Relaxed surfaces of BiSc3S6 (P21/m)

Miller indices refer to the conventional cell with roughly a = 10.8 Å, b = 3.8 Å, c = 10.9 Å, beta = 109.6°. A slab's termination, or an adsorbate's site, needn't be the most stable one. Unless it was free, the lattice is the bulk crystal's, which may come from another functional.

A (20-1) slab (4 Bi, 24 S and 12 Sc atoms), relaxed in r2SCAN+rVV10 with the first 18 atoms held:
40
Lattice="3.7941 0 0 0 20.73 0 0 0 24.2133" pbc="T T F"
S 2.846 1.988 10.272
Sc 2.846 20.112 10.291
S 0.949 12.144 10.388
Sc 0.949 3.644 10.71
S 2.846 9.419 10.653
S 2.846 5.398 10.769
S 2.846 15.459 10.924
S 0.949 18.794 11.298
Bi 0.949 7.596 11.489
Bi 2.846 11.378 12.724
S 2.846 0.18 12.915
S 0.949 3.515 13.289
S 0.949 13.576 13.445
Sc 2.846 15.331 13.504
S 0.949 9.555 13.56
S 2.846 6.83 13.825
S 0.949 16.986 13.941
Sc 0.949 19.592 13.923
S 2.846 11.314 7.572
Bi 2.846 1.788 7.693
S 0.949 0.001 8.031
S 0.949 4.204 8.025
S 0.949 14.775 8.012
Sc 2.846 5.931 8.375
S 0.949 7.604 8.354
S 2.846 18.167 8.592
Sc 0.949 10.289 8.738
Sc 2.846 13.554 9.066
Sc 0.949 16.805 9.559
Sc 2.846 2.169 14.654
Sc 0.949 5.42 15.147
Sc 2.846 8.685 15.475
S 0.949 0.807 15.622
Sc 0.949 13.043 15.839
S 2.846 11.37 15.859
S 2.846 4.199 16.201
S 2.846 14.77 16.189
S 2.846 18.973 16.182
Bi 0.949 17.187 16.52
S 0.949 7.66 16.642

A (20-1) slab (4 Bi, 24 S and 12 Sc atoms), relaxed in r2SCAN+rVV10 with the first 23 atoms held:
40
Lattice="3.7941 0 0 0 20.73 0 0 0 24.2133" pbc="T T F"
S 2.846 11.314 6.322
Bi 2.846 1.788 6.443
S 0.949 0.001 6.781
S 0.949 4.204 6.775
S 0.949 14.775 6.762
Sc 2.846 5.931 7.125
S 0.949 7.604 7.104
S 2.846 18.167 7.342
Sc 0.949 10.289 7.488
Sc 2.846 13.554 7.816
Sc 0.949 16.805 8.309
S 2.846 1.988 9.022
Sc 2.846 20.112 9.041
S 0.949 12.144 9.138
S 2.846 9.419 9.403
Sc 0.949 3.644 9.46
S 2.846 5.398 9.519
S 2.846 15.459 9.674
S 0.949 18.794 10.048
Bi 0.949 7.596 10.239
Bi 2.846 11.378 11.474
S 2.846 0.18 11.665
S 0.949 3.515 12.039
Sc 2.846 15.352 12.128
S 0.949 9.557 12.231
S 0.949 13.598 12.184
S 2.846 6.814 12.4
S 0.949 17.047 12.7
Sc 0.949 19.781 12.727
Sc 2.846 2.227 13.403
Sc 0.949 5.446 13.824
Sc 2.846 8.685 14.097
S 0.949 0.913 14.418
S 2.846 11.361 14.531
Sc 0.949 13.071 14.57
S 2.846 4.271 14.916
S 2.846 14.765 14.932
S 2.846 18.988 14.974
S 0.949 7.666 15.272
Bi 0.949 17.189 15.258

A (20-1) slab with H added as an adsorbate (8 Bi, 1 H, 48 S and 24 Sc atoms, net moment 0.2 μB), relaxed in r2SCAN+rVV10 with the first 46 atoms held:
81
Lattice="7.5881 0 0 0 20.73 0 0 0 24.2133" pbc="T T F"
S 2.846 11.314 6.322
S 6.64 11.314 6.322
Bi 2.846 1.788 6.443
Bi 6.64 1.788 6.443
S 0.949 0.001 6.781
S 4.743 0.001 6.781
S 0.949 4.204 6.775
S 4.743 4.204 6.775
S 0.949 14.775 6.762
S 4.743 14.775 6.762
Sc 2.846 5.931 7.125
Sc 6.64 5.931 7.125
S 0.949 7.604 7.104
S 4.743 7.604 7.104
S 2.846 18.167 7.342
S 6.64 18.167 7.342
Sc 0.949 10.289 7.488
Sc 4.743 10.289 7.488
Sc 2.846 13.554 7.816
Sc 6.64 13.554 7.816
Sc 0.949 16.805 8.309
Sc 4.743 16.805 8.309
S 2.846 1.988 9.022
S 6.64 1.988 9.022
Sc 2.846 20.112 9.041
Sc 6.64 20.112 9.041
S 0.949 12.144 9.138
S 4.743 12.144 9.138
S 2.846 9.419 9.403
S 6.64 9.419 9.403
Sc 0.949 3.644 9.46
Sc 4.743 3.644 9.46
S 2.846 5.398 9.519
S 6.64 5.398 9.519
S 2.846 15.459 9.674
S 6.64 15.459 9.674
S 0.949 18.794 10.048
S 4.743 18.794 10.048
Bi 0.949 7.596 10.239
Bi 4.743 7.596 10.239
Bi 2.846 11.378 11.474
Bi 6.64 11.378 11.474
S 2.846 0.18 11.665
S 6.64 0.18 11.665
S 0.949 3.515 12.039
S 4.743 3.515 12.039
Sc 2.856 15.302 12.129
Sc 6.624 15.302 12.129
S 0.948 9.545 12.245
S 4.742 9.548 12.245
S 0.946 13.547 12.192
S 4.741 13.541 12.194
S 2.85 6.793 12.432
S 6.634 6.793 12.432
Sc 0.949 19.593 12.551
S 0.945 16.974 12.655
S 4.739 17.023 12.659
Sc 4.742 19.738 12.703
Sc 2.94 2.316 13.349
Sc 6.543 2.316 13.349
Sc 0.948 5.468 13.824
Sc 4.742 5.504 13.859
Sc 2.841 8.695 14.103
Sc 6.643 8.696 14.102
S 0.947 0.932 14.338
S 4.742 0.939 14.409
S 2.843 11.346 14.556
S 6.64 11.346 14.556
Sc 0.947 13.06 14.581
Sc 4.741 13.056 14.586
S 2.848 4.258 14.927
S 6.636 4.259 14.928
S 2.848 14.77 14.933
S 6.633 14.771 14.933
S 2.826 18.982 14.857
S 6.652 18.982 14.859
Bi 0.945 17.184 15.195
Bi 4.74 17.199 15.193
S 0.948 7.658 15.285
S 4.742 7.673 15.297
H 0.949 0.759 15.668

A (20-1) slab with H added as an adsorbate (8 Bi, 1 H, 48 S and 24 Sc atoms, net moment 0.2 μB), relaxed in r2SCAN+rVV10 with the first 46 atoms held:
81
Lattice="7.5881 0 0 0 20.73 0 0 0 24.2133" pbc="T T F"
S 2.846 11.314 6.322
S 6.64 11.314 6.322
Bi 2.846 1.788 6.443
Bi 6.64 1.788 6.443
S 0.949 0.001 6.781
S 4.743 0.001 6.781
S 0.949 4.204 6.775
S 4.743 4.204 6.775
S 0.949 14.775 6.762
S 4.743 14.775 6.762
Sc 2.846 5.931 7.125
Sc 6.64 5.931 7.125
S 0.949 7.604 7.104
S 4.743 7.604 7.104
S 2.846 18.167 7.342
S 6.64 18.167 7.342
Sc 0.949 10.289 7.488
Sc 4.743 10.289 7.488
Sc 2.846 13.554 7.816
Sc 6.64 13.554 7.816
Sc 0.949 16.805 8.309
Sc 4.743 16.805 8.309
S 2.846 1.988 9.022
S 6.64 1.988 9.022
Sc 2.846 20.112 9.041
Sc 6.64 20.112 9.041
S 0.949 12.144 9.138
S 4.743 12.144 9.138
S 2.846 9.419 9.403
S 6.64 9.419 9.403
Sc 0.949 3.644 9.46
Sc 4.743 3.644 9.46
S 2.846 5.398 9.519
S 6.64 5.398 9.519
S 2.846 15.459 9.674
S 6.64 15.459 9.674
S 0.949 18.794 10.048
S 4.743 18.794 10.048
Bi 0.949 7.596 10.239
Bi 4.743 7.596 10.239
Bi 2.846 11.378 11.474
Bi 6.64 11.378 11.474
S 2.846 0.18 11.665
S 6.64 0.18 11.665
S 0.949 3.515 12.039
S 4.743 3.515 12.039
Sc 2.86 15.297 12.13
Sc 6.625 15.297 12.13
S 0.949 9.546 12.244
S 4.743 9.548 12.244
S 0.948 13.544 12.192
S 4.742 13.538 12.196
S 2.848 6.798 12.428
S 6.637 6.798 12.428
Sc 0.948 19.567 12.537
S 0.949 16.962 12.656
S 4.743 17.016 12.653
Sc 4.742 19.73 12.697
H 0.943 1.167 13.087
Sc 2.953 2.333 13.389
Sc 6.53 2.333 13.396
Sc 0.948 5.478 13.824
Sc 4.742 5.522 13.852
Sc 2.84 8.702 14.101
Sc 6.644 8.702 14.101
S 0.949 0.95 14.434
S 4.741 0.937 14.416
S 2.844 11.346 14.555
S 6.64 11.346 14.555
Sc 0.948 13.06 14.582
Sc 4.742 13.056 14.589
S 2.835 18.979 14.845
S 6.649 18.98 14.843
S 2.854 4.288 14.936
S 6.63 4.288 14.937
S 2.849 14.768 14.932
S 6.636 14.767 14.931
Bi 0.948 17.194 15.195
Bi 4.742 17.198 15.188
S 0.948 7.664 15.284
S 4.742 7.683 15.296

A (20-1) slab with H added as an adsorbate (8 Bi, 1 H, 48 S and 24 Sc atoms, net moment 0.1 μB), relaxed in r2SCAN+rVV10 with the first 46 atoms held:
81
Lattice="7.5881 0 0 0 20.73 0 0 0 24.2133" pbc="T T F"
S 2.846 11.314 6.322
S 6.64 11.314 6.322
Bi 2.846 1.788 6.443
Bi 6.64 1.788 6.443
S 0.949 0.001 6.781
S 4.743 0.001 6.781
S 0.949 4.204 6.775
S 4.743 4.204 6.775
S 0.949 14.775 6.762
S 4.743 14.775 6.762
Sc 2.846 5.931 7.125
Sc 6.64 5.931 7.125
S 0.949 7.604 7.104
S 4.743 7.604 7.104
S 2.846 18.167 7.342
S 6.64 18.167 7.342
Sc 0.949 10.289 7.488
Sc 4.743 10.289 7.488
Sc 2.846 13.554 7.816
Sc 6.64 13.554 7.816
Sc 0.949 16.805 8.309
Sc 4.743 16.805 8.309
S 2.846 1.988 9.022
S 6.64 1.988 9.022
Sc 2.846 20.112 9.041
Sc 6.64 20.112 9.041
S 0.949 12.144 9.138
S 4.743 12.144 9.138
S 2.846 9.419 9.403
S 6.64 9.419 9.403
Sc 0.949 3.644 9.46
Sc 4.743 3.644 9.46
S 2.846 5.398 9.519
S 6.64 5.398 9.519
S 2.846 15.459 9.674
S 6.64 15.459 9.674
S 0.949 18.794 10.048
S 4.743 18.794 10.048
Bi 0.949 7.596 10.239
Bi 4.743 7.596 10.239
Bi 2.846 11.378 11.474
Bi 6.64 11.378 11.474
S 2.846 0.18 11.665
S 6.64 0.18 11.665
S 0.949 3.515 12.039
S 4.743 3.515 12.039
Sc 2.847 15.324 12.138
Sc 6.641 15.323 12.135
S 0.95 13.544 12.185
S 4.744 13.545 12.185
S 0.945 9.531 12.251
S 4.743 9.532 12.252
S 2.843 6.813 12.43
S 6.64 6.746 12.463
S 0.949 17.02 12.682
S 4.744 17.02 12.682
Sc 0.961 19.725 12.702
Sc 4.731 19.725 12.702
Sc 6.641 2.083 13.303
Sc 2.846 2.201 13.371
Sc 1.061 5.511 13.767
Sc 4.631 5.517 13.757
Sc 2.846 8.734 14.123
Sc 6.638 8.682 14.097
S 0.947 0.912 14.411
S 4.746 0.914 14.412
S 6.643 11.325 14.543
S 2.849 11.333 14.558
Sc 0.947 13.06 14.575
Sc 4.751 13.06 14.575
S 2.85 4.277 14.936
S 6.637 4.252 14.881
S 2.848 14.747 14.924
S 6.643 14.753 14.927
S 2.848 18.993 14.916
S 6.641 18.986 14.922
Bi 0.951 17.204 15.224
Bi 4.744 17.204 15.224
S 0.957 7.642 15.283
S 4.733 7.64 15.282
H 6.635 4.091 16.212

A (20-1) slab (8 Bi, 48 S and 24 Sc atoms), relaxed in HSE06+D4 with the first 46 atoms held:
80
Lattice="7.5881 0 0 0 20.73 0 0 0 24.2133" pbc="T T F"
S 2.846 11.314 6.322
S 6.64 11.314 6.322
Bi 2.846 1.788 6.443
Bi 6.64 1.788 6.443
S 0.949 0.001 6.781
S 4.743 0.001 6.781
S 0.949 4.204 6.775
S 4.743 4.204 6.775
S 0.949 14.775 6.762
S 4.743 14.775 6.762
Sc 2.846 5.931 7.125
Sc 6.64 5.931 7.125
S 0.949 7.604 7.104
S 4.743 7.604 7.104
S 2.846 18.167 7.342
S 6.64 18.167 7.342
Sc 0.949 10.289 7.488
Sc 4.743 10.289 7.488
Sc 2.846 13.554 7.816
Sc 6.64 13.554 7.816
Sc 0.949 16.805 8.309
Sc 4.743 16.805 8.309
S 2.846 1.988 9.022
S 6.64 1.988 9.022
Sc 2.846 20.112 9.041
Sc 6.64 20.112 9.041
S 0.949 12.144 9.138
S 4.743 12.144 9.138
S 2.846 9.419 9.403
S 6.64 9.419 9.403
Sc 0.949 3.644 9.46
Sc 4.743 3.644 9.46
S 2.846 5.398 9.519
S 6.64 5.398 9.519
S 2.846 15.459 9.674
S 6.64 15.459 9.674
S 0.949 18.794 10.048
S 4.743 18.794 10.048
Bi 0.949 7.596 10.239
Bi 4.743 7.596 10.239
Bi 2.846 11.378 11.474
Bi 6.64 11.378 11.474
S 2.846 0.18 11.665
S 6.64 0.18 11.665
S 0.949 3.515 12.039
S 4.743 3.515 12.039
S 0.949 13.602 12.131
S 4.743 13.602 12.131
Sc 2.846 15.346 12.109
Sc 6.64 15.346 12.109
S 0.949 9.563 12.191
S 4.743 9.563 12.191
S 2.846 6.828 12.349
S 6.64 6.828 12.349
S 0.949 17.036 12.666
S 4.743 17.036 12.666
Sc 0.949 19.771 12.679
Sc 4.743 19.771 12.679
Sc 2.846 2.216 13.386
Sc 6.64 2.216 13.386
Sc 0.949 5.444 13.78
Sc 4.743 5.444 13.78
Sc 2.846 8.687 14.035
Sc 6.64 8.687 14.035
S 0.949 0.892 14.377
S 4.743 0.892 14.377
S 2.846 11.37 14.442
S 6.64 11.37 14.442
Sc 0.949 13.079 14.497
Sc 4.743 13.079 14.497
S 2.846 4.284 14.867
S 6.64 4.284 14.867
S 2.846 14.757 14.86
S 6.64 14.757 14.86
S 2.846 18.959 14.917
S 6.64 18.959 14.917
S 0.949 7.673 15.198
S 4.743 7.673 15.198
Bi 0.949 17.186 15.198
Bi 4.743 17.186 15.198

A (20-1) slab with H added as an adsorbate (8 Bi, 1 H, 48 S and 24 Sc atoms), relaxed in HSE06+D4 with the first 46 atoms held:
81
Lattice="7.5881 0 0 0 20.73 0 0 0 24.2133" pbc="T T F"
S 2.846 11.314 6.322
S 6.64 11.314 6.322
Bi 2.846 1.788 6.443
Bi 6.64 1.788 6.443
S 0.949 0.001 6.781
S 4.743 0.001 6.781
S 0.949 4.204 6.775
S 4.743 4.204 6.775
S 0.949 14.775 6.762
S 4.743 14.775 6.762
Sc 2.846 5.931 7.125
Sc 6.64 5.931 7.125
S 0.949 7.604 7.104
S 4.743 7.604 7.104
S 2.846 18.167 7.342
S 6.64 18.167 7.342
Sc 0.949 10.289 7.488
Sc 4.743 10.289 7.488
Sc 2.846 13.554 7.816
Sc 6.64 13.554 7.816
Sc 0.949 16.805 8.309
Sc 4.743 16.805 8.309
S 2.846 1.988 9.022
S 6.64 1.988 9.022
Sc 2.846 20.112 9.041
Sc 6.64 20.112 9.041
S 0.949 12.144 9.138
S 4.743 12.144 9.138
S 2.846 9.419 9.403
S 6.64 9.419 9.403
Sc 0.949 3.644 9.46
Sc 4.743 3.644 9.46
S 2.846 5.398 9.519
S 6.64 5.398 9.519
S 2.846 15.459 9.674
S 6.64 15.459 9.674
S 0.949 18.794 10.048
S 4.743 18.794 10.048
Bi 0.949 7.596 10.239
Bi 4.743 7.596 10.239
Bi 2.846 11.378 11.474
Bi 6.64 11.378 11.474
S 2.846 0.18 11.665
S 6.64 0.18 11.665
S 0.949 3.515 12.039
S 4.743 3.515 12.039
S 0.949 13.542 12.128
S 4.743 13.535 12.13
Sc 2.859 15.295 12.114
Sc 6.627 15.294 12.114
S 0.949 9.542 12.198
S 4.743 9.544 12.198
S 2.851 6.801 12.377
S 6.635 6.801 12.377
Sc 0.949 19.577 12.536
S 0.949 16.953 12.603
S 4.743 17 12.61
Sc 4.743 19.718 12.663
Sc 2.945 2.303 13.328
Sc 6.54 2.303 13.326
Sc 0.949 5.471 13.781
Sc 4.743 5.508 13.812
Sc 2.841 8.696 14.035
Sc 6.644 8.696 14.035
S 0.949 0.924 14.299
S 4.743 0.923 14.368
S 2.845 11.343 14.45
S 6.641 11.343 14.45
Sc 0.949 13.065 14.499
Sc 4.743 13.062 14.504
S 2.85 14.743 14.841
S 6.636 14.743 14.841
S 2.82 18.964 14.764
S 6.667 18.965 14.765
S 2.85 4.274 14.873
S 6.635 4.274 14.873
Bi 0.949 17.207 15.112
Bi 4.744 17.249 15.112
S 0.949 7.664 15.209
S 4.743 7.681 15.221
H 0.952 0.719 15.622
